Relaxed point defects in GeKAc3Te3 (I4132)

Each is one defect in a periodic cell, named by the atoms that it adds and removes. Nearby atoms may have rearranged, and its site needn't be the most stable one. Unless it was free, the lattice is the bulk crystal's, which may come from another functional.

Ac in place of one Te atom (Ac25Ge8K8Te23, charge +5), relaxed in r2SCAN+rVV10:
64
Lattice="0 0 -13.4422 0 13.4422 0 13.4422 0 0" pbc="T T T"
Ge 1.665 1.886 -12.072
Te 4.786 5.076 -12.042
Te 8.355 1.818 -11.883
Ac 8.547 5.127 -11.861
Ac 4.976 1.673 -11.815
Ac 11.835 1.871 -11.817
Ge 11.733 5.103 -11.767
Te 8.438 8.405 -11.827
K 5.053 8.486 -11.779
K 8.402 11.822 -11.776
Te 4.966 11.882 -11.812
Te 11.841 11.866 -11.757
Te 1.638 8.4 -11.716
Ac 11.733 8.395 -11.629
Ac 1.676 11.803 -11.59
Ac 1.337 5.13 -11.23
Ac 1.619 1.536 -8.47
Te 11.789 1.735 -8.544
K 4.992 5.116 -8.453
Te 8.385 5.141 -8.467
Te 4.911 1.715 -8.437
K 8.361 1.729 -8.439
Ac 11.678 5.218 -8.414
Ge 11.768 8.426 -8.424
Te 5.017 8.507 -8.384
Ac 1.547 8.561 -8.352
Ac 11.83 11.688 -8.418
Ge 1.672 11.798 -8.431
Te 8.382 11.78 -8.38
Ac 8.5 8.481 -8.327
Ac 4.939 11.807 -8.3
Te 1.58 5.02 -8.139
Ac 11.664 8.452 -5.168
Ac 1.794 11.682 -5.237
K 11.644 1.717 -5.149
Ac 8.448 5.238 -5.063
Te 1.707 8.398 -5.054
Ge 8.414 8.449 -5.055
Ac 5.192 8.568 -5.094
Ac 8.29 11.722 -5.085
Te 11.78 11.762 -5.094
Te 1.615 1.624 -5.011
Ac 4.953 1.618 -4.975
Te 8.246 1.759 -5.01
Te 5.079 5.097 -4.993
Te 11.745 5.114 -4.973
Ge 5.007 11.852 -5.022
K 1.689 5.026 -4.865
Ac 8.544 8.441 -1.86
Ac 1.454 0.811 -1.793
Ac 5.749 5.178 -1.834
Ac 5.048 11.813 -1.843
Te 11.72 1.738 -1.722
Ge 4.764 1.841 -1.696
Ac 8.316 1.804 -1.74
Ge 8.636 5.066 -1.718
K 1.792 7.965 -1.667
Te 11.837 8.309 -1.683
Te 5.179 8.429 -1.745
Te 1.737 11.226 -1.66
K 11.705 11.686 -1.699
Te 8.327 11.852 -1.743
Ac 11.653 5.065 -1.552
Ac 2.719 3.779 -0.764

Ac in place of one Te atom (Ac25Ge8K8Te23, charge -1), loosely relaxed in r2SCAN+rVV10:
64
Lattice="0 0 -13.4422 0 13.4422 0 13.4422 0 0" pbc="T T T"
Ac 1.495 4.895 -12.013
Ac 4.872 1.701 -11.908
Ge 1.624 1.693 -11.79
Te 8.341 1.699 -11.775
Te 4.976 5.008 -11.816
Ac 8.467 5.007 -11.821
Te 4.968 11.811 -11.755
Ac 11.837 1.765 -11.743
Ge 11.677 5 -11.7
Te 8.457 8.337 -11.743
Te 1.628 8.42 -11.686
K 5.052 8.399 -11.713
K 8.376 11.736 -11.728
Te 11.784 11.705 -11.695
Ac 11.763 8.201 -11.624
Ac 1.664 11.911 -11.623
Te 1.656 5.06 -8.765
Ac 1.68 1.535 -8.58
Ac 11.789 5.135 -8.55
Te 4.988 1.618 -8.39
K 8.401 1.651 -8.374
Te 11.82 1.654 -8.403
K 5.082 5.021 -8.437
Ge 11.795 8.361 -8.39
Ac 1.557 8.518 -8.414
Ac 11.896 11.621 -8.388
Ge 1.69 11.736 -8.386
Te 8.468 5.062 -8.348
Te 5.04 8.414 -8.299
Ac 8.526 8.367 -8.259
Ac 4.918 11.742 -8.258
Te 8.412 11.684 -8.322
K 1.962 4.84 -5.661
Ac 11.601 8.418 -5.234
Te 1.739 1.628 -5.072
Te 11.788 11.687 -5.057
Ac 1.834 11.771 -5.149
K 11.787 1.641 -4.991
Te 8.386 1.673 -4.975
Te 5.15 5.02 -4.984
Te 1.714 8.347 -4.987
Ge 8.437 8.381 -5.02
Ac 5.237 8.493 -4.986
Ac 8.288 11.62 -5.003
Ge 5.041 11.733 -5.02
Ac 5.072 1.52 -4.9
Ac 8.467 5.144 -4.894
Te 11.899 5.06 -4.9
Ac 0.839 6.014 -2.713
Ac 8.453 8.249 -1.787
Ac 5.063 11.921 -1.793
Ge 5.008 1.684 -1.678
Ac 5.169 4.921 -1.678
Ge 8.292 5.01 -1.652
Te 11.92 8.155 -1.704
Te 5.157 8.397 -1.682
Te 8.392 11.706 -1.695
K 11.783 11.651 -1.653
Te 1.72 12.048 -1.7
Te 11.709 1.58 -1.6
Ac 8.232 1.737 -1.649
Ac 1.751 1.863 -1.577
Ac 11.322 4.838 -1.432
K 1.923 8.924 -1.446

Ac in place of one Te atom (Ac25Ge8K8Te23, charge +2, atomic moments summing to 0.9 μB), relaxed in r2SCAN+rVV10:
64
Lattice="0 0 -13.4422 0 13.4422 0 13.4422 0 0" pbc="T T T"
Ac 4.874 1.696 -11.892
Ac 1.473 4.912 -11.933
Ge 1.63 1.705 -11.816
Te 8.349 1.708 -11.781
Te 4.964 5.01 -11.841
Ac 8.446 5.008 -11.786
Te 8.477 8.325 -11.76
Te 4.965 11.815 -11.768
Ac 11.826 1.735 -11.737
Ge 11.675 4.994 -11.709
Te 1.648 8.398 -11.677
K 5.072 8.408 -11.717
K 8.378 11.736 -11.728
Te 11.799 11.699 -11.703
Ac 11.774 8.223 -11.625
Ac 1.664 11.906 -11.636
Te 1.641 5.049 -8.742
Ac 1.674 1.538 -8.578
Ac 11.791 5.124 -8.548
Te 4.976 1.619 -8.398
K 8.395 1.644 -8.37
Te 11.814 1.66 -8.416
K 5.073 5.022 -8.44
Ge 11.783 8.365 -8.395
Ac 1.571 8.502 -8.395
Ac 11.882 11.635 -8.396
Ge 1.684 11.733 -8.388
Te 8.477 5.062 -8.33
Te 5.04 8.424 -8.306
Ac 8.517 8.381 -8.289
Ac 4.936 11.744 -8.279
Te 8.408 11.681 -8.325
K 1.981 4.832 -5.634
Ac 11.605 8.419 -5.235
Ac 1.822 11.75 -5.154
Te 1.74 1.611 -5.063
Te 11.793 11.685 -5.068
K 11.782 1.64 -5.004
Te 8.379 1.672 -4.955
Te 5.189 5.033 -4.978
Ge 8.444 8.363 -5.008
Ac 5.224 8.516 -5.01
Ac 8.295 11.645 -5.024
Ge 5.046 11.741 -5.023
Ac 5.065 1.538 -4.928
Ac 8.481 5.133 -4.906
Te 11.932 5.066 -4.902
Te 1.71 8.308 -4.95
Ac 0.811 5.995 -2.682
Ac 8.469 8.278 -1.78
Ac 5.041 11.922 -1.79
Ge 4.996 1.712 -1.693
Ac 5.207 4.924 -1.677
Te 11.92 8.177 -1.707
Te 5.174 8.395 -1.696
Te 8.364 11.714 -1.704
K 11.775 11.675 -1.66
Te 1.711 12.034 -1.708
Te 11.694 1.619 -1.602
Ac 8.229 1.722 -1.642
Ac 1.739 1.783 -1.595
Ge 8.309 5.014 -1.635
Ac 11.299 4.861 -1.406
K 1.927 8.909 -1.445

Ac in place of one Te atom (Ac25Ge8K8Te23, charge +4, atomic moments summing to 0.3 μB), relaxed in r2SCAN+rVV10:
64
Lattice="0 0 -13.4422 0 13.4422 0 13.4422 0 0" pbc="T T T"
Ge 1.661 1.863 -12.019
Te 4.885 5.079 -11.972
Te 8.37 1.802 -11.867
Ac 8.541 5.117 -11.865
Ac 4.998 1.652 -11.815
Ac 11.821 1.861 -11.801
Te 8.427 8.4 -11.818
K 5.036 8.48 -11.785
K 8.395 11.813 -11.786
Te 11.829 11.848 -11.751
Te 4.965 11.862 -11.818
Ge 11.706 5.094 -11.733
Te 1.622 8.418 -11.727
Ac 11.714 8.38 -11.626
Ac 1.67 11.835 -11.621
Ac 1.294 5.146 -11.27
Ac 1.632 1.538 -8.523
Te 11.791 1.722 -8.526
Te 8.378 5.137 -8.452
Ge 1.672 11.792 -8.453
Te 4.93 1.699 -8.442
K 8.367 1.726 -8.433
K 4.985 5.102 -8.439
Ac 11.672 5.21 -8.417
Ge 11.766 8.425 -8.422
Te 5.021 8.494 -8.389
Ac 1.546 8.559 -8.363
Ac 11.84 11.681 -8.415
Te 8.384 11.772 -8.383
Ac 8.501 8.468 -8.319
Ac 4.934 11.797 -8.312
Te 1.574 5.019 -8.156
Ac 1.801 11.682 -5.257
Ac 11.669 8.447 -5.166
Te 1.63 1.604 -5.084
K 11.649 1.716 -5.133
Te 1.709 8.399 -5.071
Ge 8.418 8.446 -5.056
Ac 5.191 8.571 -5.093
Ac 8.286 11.719 -5.082
Ge 5.014 11.836 -5.052
Te 11.781 11.756 -5.095
Ac 4.964 1.615 -4.978
Te 8.258 1.751 -5.017
Te 5.09 5.094 -5.001
Te 11.741 5.114 -4.99
Ac 8.457 5.228 -5.037
K 1.682 5.008 -4.795
Ac 8.544 8.435 -1.855
Ac 5.03 11.873 -1.864
Ac 1.374 0.952 -1.844
Ac 5.75 5.23 -1.837
Te 8.31 11.845 -1.752
Te 11.622 1.688 -1.697
Ge 4.823 1.814 -1.716
Ac 8.252 1.827 -1.735
Ge 8.648 5.064 -1.713
K 1.783 7.991 -1.686
Te 11.829 8.302 -1.678
Te 5.176 8.478 -1.744
Te 1.713 11.335 -1.688
K 11.686 11.673 -1.695
Ac 11.762 5.034 -1.542
Ac 2.828 3.768 -0.645

Ac in place of one Ge atom (Ac25Ge7K8Te24, charge +1, atomic moments summing to 0.8 μB), relaxed in r2SCAN+rVV10:
64
Lattice="0 0 -13.4422 0 13.4422 0 13.4422 0 0" pbc="T T T"
Ac 0.945 0.817 -12.564
Ac 4.732 1.626 -12
Ac 8.36 5.151 -11.864
Te 8.046 1.784 -11.778
Ac 1.426 4.782 -11.815
Te 4.919 4.934 -11.849
Te 5.117 11.752 -11.793
K 8.512 11.808 -11.756
Ge 11.623 5.069 -11.711
K 5.082 8.329 -11.738
Te 8.465 8.428 -11.73
Te 11.997 11.844 -11.715
Te 1.656 8.1 -11.649
Ac 11.755 8.281 -11.595
Ac 11.209 1.979 -11.537
Ac 1.904 11.288 -11.399
Ac 1.682 1.426 -8.691
Te 4.987 1.594 -8.505
Te 1.615 4.935 -8.515
Ac 11.748 5.173 -8.453
Te 11.819 1.661 -8.363
K 5.019 5.001 -8.438
Te 8.437 5.1 -8.386
Ge 11.792 8.39 -8.366
Ac 11.951 11.614 -8.381
K 8.36 1.694 -8.341
Ac 1.591 8.386 -8.289
Te 5.063 8.414 -8.331
Ge 1.748 11.625 -8.339
Ac 5.01 11.727 -8.273
Te 8.477 11.73 -8.348
Ac 8.547 8.42 -8.245
Te 1.785 1.653 -5.402
Ac 1.853 11.76 -5.151
Ac 5.143 1.574 -5.067
K 1.7 5.089 -5.121
Ac 11.664 8.417 -5.107
Te 11.816 11.73 -5.07
Te 8.434 1.706 -4.961
Te 5.104 5.053 -5.02
Te 11.732 5.094 -4.979
Ge 8.431 8.426 -5.008
Te 1.706 8.467 -5.006
Ac 5.197 8.544 -5.021
Ac 8.327 11.663 -5.028
Ge 5.078 11.783 -5.049
K 11.812 1.689 -4.926
Ac 8.416 5.192 -4.897
Ac 1.991 1.934 -2.22
Ge 5.07 1.741 -1.816
Ac 8.41 8.334 -1.775
Ac 5.041 11.957 -1.824
Ac 8.236 1.85 -1.671
Ac 5.157 5.001 -1.708
Te 1.655 5.134 -1.677
Ge 8.388 5.073 -1.654
Te 5.094 8.468 -1.707
Te 8.358 11.826 -1.715
K 11.74 11.776 -1.68
Te 11.725 8.38 -1.62
K 1.687 8.542 -1.624
Te 1.706 12.038 -1.61
Ac 11.592 5.068 -1.494
Te 11.913 1.746 -1.382

Ac in place of one Ge atom (Ac25Ge7K8Te24, charge +3, atomic moments summing to 0.6 μB), loosely relaxed in r2SCAN+rVV10:
64
Lattice="0 0 -13.4422 0 13.4422 0 13.4422 0 0" pbc="T T T"
Ac 5.323 1.802 -12.031
Ac 11.713 1.837 -11.955
Ac 8.547 5.117 -11.989
Te 8.506 1.751 -11.884
Ac 1.557 5.147 -11.927
Te 5.045 5.068 -11.862
Ge 11.78 5.061 -11.877
Te 1.625 8.355 -11.78
Te 8.422 8.398 -11.84
K 5.059 8.505 -11.815
K 8.335 11.771 -11.822
Te 11.752 11.78 -11.781
Ac 11.699 8.297 -11.744
Ac 1.584 11.54 -11.722
Te 4.835 12.007 -11.724
Ac 1.824 1.633 -10.439
Te 12.09 1.681 -8.664
Ac 11.772 5.18 -8.652
Te 1.648 4.644 -8.629
Te 4.667 1.701 -8.506
K 8.394 1.708 -8.466
K 5.046 5.093 -8.46
Te 8.464 5.096 -8.506
Ge 11.792 8.412 -8.499
Ac 11.817 11.635 -8.481
Ge 1.63 11.932 -8.482
Ac 8.486 8.412 -8.369
Te 4.975 8.508 -8.411
Ac 1.522 8.55 -8.439
Te 8.349 11.747 -8.416
Ac 4.884 11.816 -8.262
Ac 1.581 1.375 -7.255
Te 11.722 5.073 -5.179
Te 1.67 8.37 -5.177
Ac 11.616 8.395 -5.246
Te 11.788 11.726 -5.171
Te 8.29 1.679 -5.099
K 11.644 1.683 -5.078
K 1.675 4.988 -5.095
Te 5.068 5.015 -5.052
Ge 8.387 8.413 -5.135
Ac 5.172 8.497 -5.1
Ac 8.282 11.643 -5.102
Ac 8.394 5.17 -5.023
Ge 4.97 11.797 -5.048
Ac 1.801 11.613 -4.939
Ac 5.036 1.562 -4.803
Te 1.656 1.54 -4.233
Ac 8.427 8.298 -1.881
Ac 8.364 1.83 -1.812
Ge 8.423 5.045 -1.773
K 1.706 8.334 -1.772
Te 5.107 8.431 -1.785
Te 11.743 8.363 -1.774
Te 8.372 11.786 -1.796
Ac 5.09 11.875 -1.778
Ge 5.126 1.69 -1.656
Te 11.815 1.731 -1.715
Te 1.711 4.913 -1.707
Ac 5.203 4.968 -1.737
Ac 11.659 5.057 -1.699
K 11.775 11.769 -1.745
Te 1.757 11.764 -1.596
Ac 1.915 1.65 -1.059

Ac in place of one Ge atom (Ac25Ge7K8Te24, charge +5), loosely relaxed in r2SCAN+rVV10:
64
Lattice="0 0 -13.4422 0 13.4422 0 13.4422 0 0" pbc="T T T"
Ac 5.378 1.49 -12.065
Ac 1.361 5.571 -12.106
Ac 11.714 1.863 -11.969
Ac 8.512 5.068 -11.979
Te 8.528 1.705 -11.854
Ge 11.755 5.026 -11.868
Te 4.606 4.659 -11.822
K 4.987 8.25 -11.779
Te 8.363 8.324 -11.821
Te 1.562 8.671 -11.799
K 8.405 11.703 -11.816
Te 11.836 11.899 -11.768
Ac 11.623 8.462 -11.717
Te 4.951 11.737 -11.746
Ac 1.679 11.837 -11.597
Ac 1.967 2.38 -10.286
Te 12.291 1.773 -8.7
Te 1.648 5.15 -8.71
Ac 11.744 5.255 -8.626
Te 4.737 1.656 -8.541
Te 8.452 5.08 -8.521
Ge 11.755 8.454 -8.506
K 8.465 1.698 -8.447
K 5.074 5.071 -8.424
Te 4.988 8.446 -8.392
Ac 1.522 8.546 -8.414
Ac 11.826 11.642 -8.448
Te 8.383 11.749 -8.415
Ge 1.673 11.767 -8.446
Ac 8.462 8.409 -8.332
Ac 4.946 11.717 -8.262
Ac 1.702 1.077 -7.338
K 1.655 4.92 -5.193
Te 11.695 5.079 -5.194
Te 1.653 8.318 -5.151
Ac 11.605 8.404 -5.217
Te 11.811 11.743 -5.161
Te 8.329 1.664 -5.098
K 11.707 1.702 -5.136
Ac 5.151 8.443 -5.076
Ge 8.373 8.394 -5.104
Ac 8.294 11.619 -5.089
Ge 4.963 11.765 -5.063
Te 5.049 4.954 -5.026
Ac 8.369 5.158 -5.02
Ac 5.07 1.52 -4.821
Ac 1.807 11.537 -4.824
Te 1.678 1.503 -4.368
Ac 8.387 8.278 -1.876
Ac 8.397 1.784 -1.824
Te 1.671 4.985 -1.806
Ac 11.622 5.047 -1.755
K 1.661 8.432 -1.784
Ac 5.089 11.781 -1.791
Te 8.375 11.758 -1.778
Ge 5.115 1.621 -1.664
Te 11.856 1.726 -1.727
Ac 5.181 4.906 -1.731
Ge 8.39 5.006 -1.719
Te 5.061 8.34 -1.744
Te 11.705 8.35 -1.725
K 11.785 11.766 -1.738
Te 1.758 11.849 -1.502
Ac 1.937 1.742 -1.241

Ac in place of one Ge atom (Ac25Ge7K8Te24, charge -1), relaxed in r2SCAN+rVV10:
64
Lattice="0 0 -13.4422 0 13.4422 0 13.4422 0 0" pbc="T T T"
Ac 5.093 1.681 -11.907
Ac 8.527 5.066 -11.892
Ac 1.69 1.691 -11.76
Te 8.411 1.713 -11.803
Ac 11.733 1.821 -11.771
Te 5.078 5.016 -11.809
Ac 1.539 5.101 -11.764
Ge 11.728 5.079 -11.767
K 5.06 8.398 -11.766
Te 8.437 8.363 -11.77
K 8.402 11.74 -11.769
Te 5.01 11.792 -11.765
Te 1.645 8.412 -11.739
Te 11.779 11.728 -11.72
Ac 11.735 8.283 -11.641
Ac 1.674 11.727 -11.627
Ac 11.778 5.156 -8.541
Ac 1.682 1.541 -8.352
Te 5.018 1.638 -8.37
K 8.398 1.683 -8.39
Te 11.79 1.684 -8.437
K 5.035 5.035 -8.413
Te 1.639 5.077 -8.43
Te 8.451 5.092 -8.406
Ge 11.762 8.403 -8.405
Ac 1.554 8.527 -8.384
Te 5.043 8.451 -8.358
Ge 1.679 11.731 -8.369
Te 8.4 11.716 -8.359
Ac 11.893 11.651 -8.418
Ac 8.528 8.403 -8.287
Ac 4.906 11.779 -8.292
Ac 11.641 8.403 -5.172
Ac 1.801 11.738 -5.165
K 1.68 5.065 -5.051
Te 1.678 8.44 -5.086
Te 11.756 11.714 -5.093
Te 1.707 1.651 -5.04
Te 8.358 1.68 -5.011
K 11.735 1.68 -5.044
Te 5.088 5.043 -4.997
Te 11.714 5.088 -5.048
Ge 8.4 8.401 -5.046
Ac 5.159 8.527 -5.044
Ac 8.272 11.641 -5.046
Ge 5.038 11.762 -5.043
Ac 5.062 1.555 -4.922
Ac 8.4 5.162 -4.919
Ac 8.399 8.274 -1.808
Ac 5.023 11.892 -1.796
Ac 1.816 1.675 -1.725
Ge 5.076 1.678 -1.717
Te 11.723 1.723 -1.663
Ac 8.277 1.804 -1.714
Ac 5.154 4.907 -1.67
Te 1.681 5.011 -1.656
Ge 8.402 5.04 -1.684
K 1.676 8.405 -1.711
Te 5.086 8.4 -1.731
Te 11.71 8.352 -1.688
Te 1.721 11.783 -1.718
Te 8.348 11.759 -1.735
K 11.765 11.767 -1.677
Ac 11.649 5.027 -1.554

Ac in place of one Ge atom (Ac25Ge7K8Te24, charge +2, atomic moments summing to 1.8 μB), loosely relaxed in r2SCAN+rVV10:
64
Lattice="0 0 -13.4422 0 13.4422 0 13.4422 0 0" pbc="T T T"
Ac 1.193 0.811 -12.572
Ac 4.922 1.8 -12.019
Ac 8.401 5.161 -11.865
Te 8.155 1.798 -11.803
Ac 1.44 4.636 -11.817
Te 4.951 5.051 -11.846
K 5.076 8.441 -11.76
K 8.394 11.82 -11.774
Te 4.828 11.955 -11.806
Ge 11.634 5.043 -11.7
Te 8.455 8.453 -11.742
Te 11.988 11.871 -11.713
Te 1.638 7.927 -11.636
Ac 11.739 8.217 -11.585
Ac 11.321 1.941 -11.501
Ac 1.733 11.053 -11.4
Ac 1.623 1.4 -8.649
Te 4.939 1.619 -8.538
Te 1.595 4.873 -8.503
K 8.338 1.7 -8.359
K 5.002 5.027 -8.436
Te 8.418 5.105 -8.389
Ac 11.729 5.139 -8.435
Te 5.037 8.444 -8.353
Ge 11.783 8.377 -8.366
Ge 1.702 11.602 -8.367
Ac 11.899 11.587 -8.368
Te 8.427 11.731 -8.373
Te 11.777 1.634 -8.301
Ac 1.562 8.305 -8.262
Ac 4.952 11.75 -8.276
Ac 8.523 8.415 -8.248
Te 1.797 1.653 -5.367
Ac 1.837 11.753 -5.166
Ac 5.161 1.6 -5.085
K 1.693 5.082 -5.1
Ac 11.651 8.408 -5.098
Te 11.806 11.72 -5.066
Ge 5.061 11.81 -5.064
Te 8.454 1.712 -4.983
Te 5.099 5.074 -5.024
Te 11.729 5.083 -4.971
Ge 8.422 8.436 -5.021
Te 1.701 8.462 -4.993
Ac 5.191 8.556 -5.033
Ac 8.325 11.669 -5.043
K 11.829 1.673 -4.877
Ac 8.415 5.202 -4.903
Ac 2.021 1.934 -2.196
Ac 5.051 11.981 -1.856
Ge 5.129 1.778 -1.82
Ac 8.42 8.352 -1.792
Ac 8.294 1.868 -1.698
Ac 5.182 5.046 -1.719
Te 1.683 5.124 -1.66
Ge 8.41 5.087 -1.659
Te 5.1 8.51 -1.716
Te 8.363 11.842 -1.724
K 11.754 11.775 -1.673
Te 11.733 8.378 -1.605
K 1.693 8.511 -1.617
Te 1.727 12.005 -1.634
Ac 11.626 5.067 -1.5
Te 12.02 1.733 -1.322

Ac in place of one Ge atom (Ac25Ge7K8Te24, charge +4, atomic moments summing to 0.3 μB), loosely relaxed in r2SCAN+rVV10:
64
Lattice="0 0 -13.4422 0 13.4422 0 13.4422 0 0" pbc="T T T"
Ac 5.283 1.826 -12.033
Ac 11.628 1.762 -11.974
Ac 8.55 5.088 -11.994
Te 8.452 1.722 -11.866
Ge 11.899 4.953 -11.862
Te 5.081 5.092 -11.86
Ac 1.635 5.244 -11.942
Te 1.646 8.419 -11.781
Te 8.455 8.36 -11.837
K 5.081 8.535 -11.822
K 8.286 11.736 -11.822
Te 11.719 11.755 -11.789
Ac 11.723 8.298 -11.733
Ac 1.547 11.591 -11.714
Te 4.79 12.041 -11.741
Ac 1.747 1.715 -10.349
Te 12.069 1.666 -8.66
Te 1.673 4.681 -8.625
Ac 11.797 5.173 -8.629
Te 4.658 1.697 -8.502
K 8.377 1.697 -8.461
K 5.079 5.095 -8.457
Te 8.497 5.08 -8.517
Ge 11.804 8.401 -8.508
Ac 11.8 11.628 -8.476
Ge 1.623 11.936 -8.488
Ac 8.48 8.4 -8.356
Te 4.978 8.509 -8.422
Ac 1.533 8.561 -8.435
Te 8.345 11.738 -8.423
Ac 4.885 11.817 -8.267
Ac 1.569 1.354 -7.219
Te 11.741 5.066 -5.18
Te 1.672 8.372 -5.175
Ac 11.617 8.393 -5.235
Te 11.785 11.727 -5.177
Te 8.287 1.679 -5.102
K 11.641 1.678 -5.101
K 1.694 4.994 -5.095
Te 5.085 5.02 -5.061
Ge 8.392 8.41 -5.135
Ac 5.174 8.498 -5.103
Ac 8.277 11.642 -5.103
Ge 4.953 11.811 -5.062
Ac 8.408 5.172 -5.029
Ac 1.793 11.61 -4.911
Ac 5.03 1.574 -4.82
Te 1.641 1.55 -4.244
Ac 8.433 8.299 -1.893
Ac 8.358 1.82 -1.812
Ac 5.219 4.983 -1.752
Ge 8.449 5.035 -1.756
Te 11.75 8.334 -1.754
K 1.709 8.35 -1.776
Te 5.109 8.434 -1.787
K 11.758 11.741 -1.754
Te 8.36 11.78 -1.792
Ac 5.079 11.876 -1.788
Ge 5.1 1.697 -1.663
Te 11.812 1.704 -1.726
Te 1.737 4.935 -1.707
Ac 11.694 5.026 -1.715
Te 1.74 11.779 -1.581
Ac 1.903 1.672 -1.101

Ac in place of one Ge atom (Ac25Ge7K8Te24, charge +6, atomic moments summing to 0.3 μB), loosely relaxed in r2SCAN+rVV10:
64
Lattice="0 0 -13.4422 0 13.4422 0 13.4422 0 0" pbc="T T T"
Ac 5.488 1.423 -12.057
Ac 1.305 5.697 -12.14
Ac 11.75 1.86 -11.978
Ac 8.564 5.068 -11.994
Te 8.593 1.703 -11.856
Te 4.453 4.533 -11.852
Ge 11.771 5.017 -11.877
K 4.976 8.224 -11.773
Te 8.347 8.314 -11.814
Te 1.556 8.76 -11.757
K 8.406 11.692 -11.809
Te 11.833 11.913 -11.759
Ac 11.595 8.496 -11.702
Te 4.935 11.718 -11.727
Ac 1.667 11.895 -11.54
Ac 2.125 2.593 -10.341
Te 12.334 1.788 -8.744
Te 1.641 5.186 -8.685
Te 4.726 1.653 -8.554
Ac 11.729 5.256 -8.619
Te 8.441 5.062 -8.542
Ge 11.743 8.45 -8.501
K 8.508 1.688 -8.447
K 5.084 5.074 -8.43
Te 4.979 8.432 -8.389
Ac 1.508 8.552 -8.377
Ac 11.801 11.646 -8.43
Ge 1.667 11.736 -8.401
Te 8.372 11.748 -8.408
Ac 8.449 8.399 -8.329
Ac 4.944 11.695 -8.237
Ac 1.688 1.057 -7.395
K 11.703 1.692 -5.167
K 1.642 4.924 -5.193
Te 11.682 5.069 -5.205
Ac 11.592 8.398 -5.204
Te 11.8 11.736 -5.153
Te 8.327 1.658 -5.108
Te 1.645 8.314 -5.121
Ac 5.141 8.428 -5.071
Ge 8.364 8.385 -5.099
Ac 8.291 11.611 -5.08
Te 5.037 4.938 -5.041
Ac 8.359 5.151 -5.04
Ge 4.952 11.752 -5.048
Ac 5.077 1.498 -4.822
Ac 1.795 11.531 -4.818
Te 1.669 1.529 -4.409
Ac 8.382 8.273 -1.872
Ac 8.425 1.77 -1.844
Ac 5.188 4.896 -1.754
Te 1.663 4.985 -1.801
Ac 11.616 5.042 -1.784
K 1.656 8.455 -1.758
Ac 5.089 11.757 -1.785
Te 8.373 11.754 -1.769
Te 11.886 1.72 -1.735
Ge 8.382 4.99 -1.726
Te 5.052 8.322 -1.735
Te 11.705 8.337 -1.705
K 11.783 11.755 -1.735
Ge 5.118 1.605 -1.647
Te 1.753 11.885 -1.471
Ac 1.968 1.745 -1.294

Ac in place of one K atom (Ac25Ge8K7Te24, charge +2), relaxed in r2SCAN+rVV10:
64
Lattice="0 0 -13.4422 0 13.4422 0 13.4422 0 0" pbc="T T T"
Ac 4.932 1.685 -11.867
Ac 8.509 5.041 -11.876
Ge 1.675 1.678 -11.767
Te 8.414 1.726 -11.822
Ac 1.575 4.934 -11.761
Te 5.041 4.991 -11.821
Ge 11.76 5.043 -11.788
K 5.039 8.397 -11.761
Te 8.458 8.359 -11.78
Te 4.982 11.805 -11.793
Te 11.79 11.763 -11.798
Ac 11.891 1.847 -11.739
Te 1.62 8.418 -11.722
K 8.363 11.764 -11.728
Ac 11.761 8.243 -11.605
Ac 1.704 11.893 -11.596
Ac 1.684 1.577 -8.512
Te 11.803 1.655 -8.46
Te 1.622 5.042 -8.455
Ac 11.761 5.151 -8.514
Te 4.989 1.624 -8.402
K 8.395 1.686 -8.404
K 5.039 5.04 -8.404
Te 8.457 5.093 -8.406
Ge 11.759 8.425 -8.405
Ac 1.567 8.512 -8.407
Te 5.036 8.457 -8.355
Ac 11.888 11.634 -8.405
Ge 1.655 11.763 -8.403
Ac 8.505 8.4 -8.295
Te 8.423 11.722 -8.349
Ac 4.93 11.763 -8.297
Ac 11.628 8.377 -5.21
Ac 1.839 11.763 -5.2
K 11.763 1.72 -5.08
Te 1.663 8.46 -5.09
Ac 8.234 11.63 -5.071
Te 1.723 1.621 -5.028
Te 8.356 1.666 -4.985
K 1.683 5.041 -5.048
Te 5.09 5.039 -4.988
Te 11.717 5.1 -5.018
Ge 8.403 8.405 -5.04
Ac 5.15 8.505 -5.047
Te 11.76 11.733 -5.015
Ge 5.039 11.761 -5.024
Ac 5.038 1.569 -4.934
Ac 8.395 5.151 -4.939
Ac 8.371 8.234 -1.816
Ac 5.037 11.891 -1.813
Ge 5.04 1.66 -1.682
Te 11.758 1.652 -1.652
Ac 8.241 1.839 -1.681
Ac 5.146 4.933 -1.683
Ge 8.42 5.041 -1.684
K 1.715 8.364 -1.685
Te 5.095 8.429 -1.726
Te 11.726 8.434 -1.683
Te 1.645 11.792 -1.683
Te 8.429 11.763 -1.716
Ac 11.759 11.764 -1.683
Ac 1.844 1.705 -1.552
Te 1.651 4.984 -1.642
Ac 11.63 5.041 -1.555
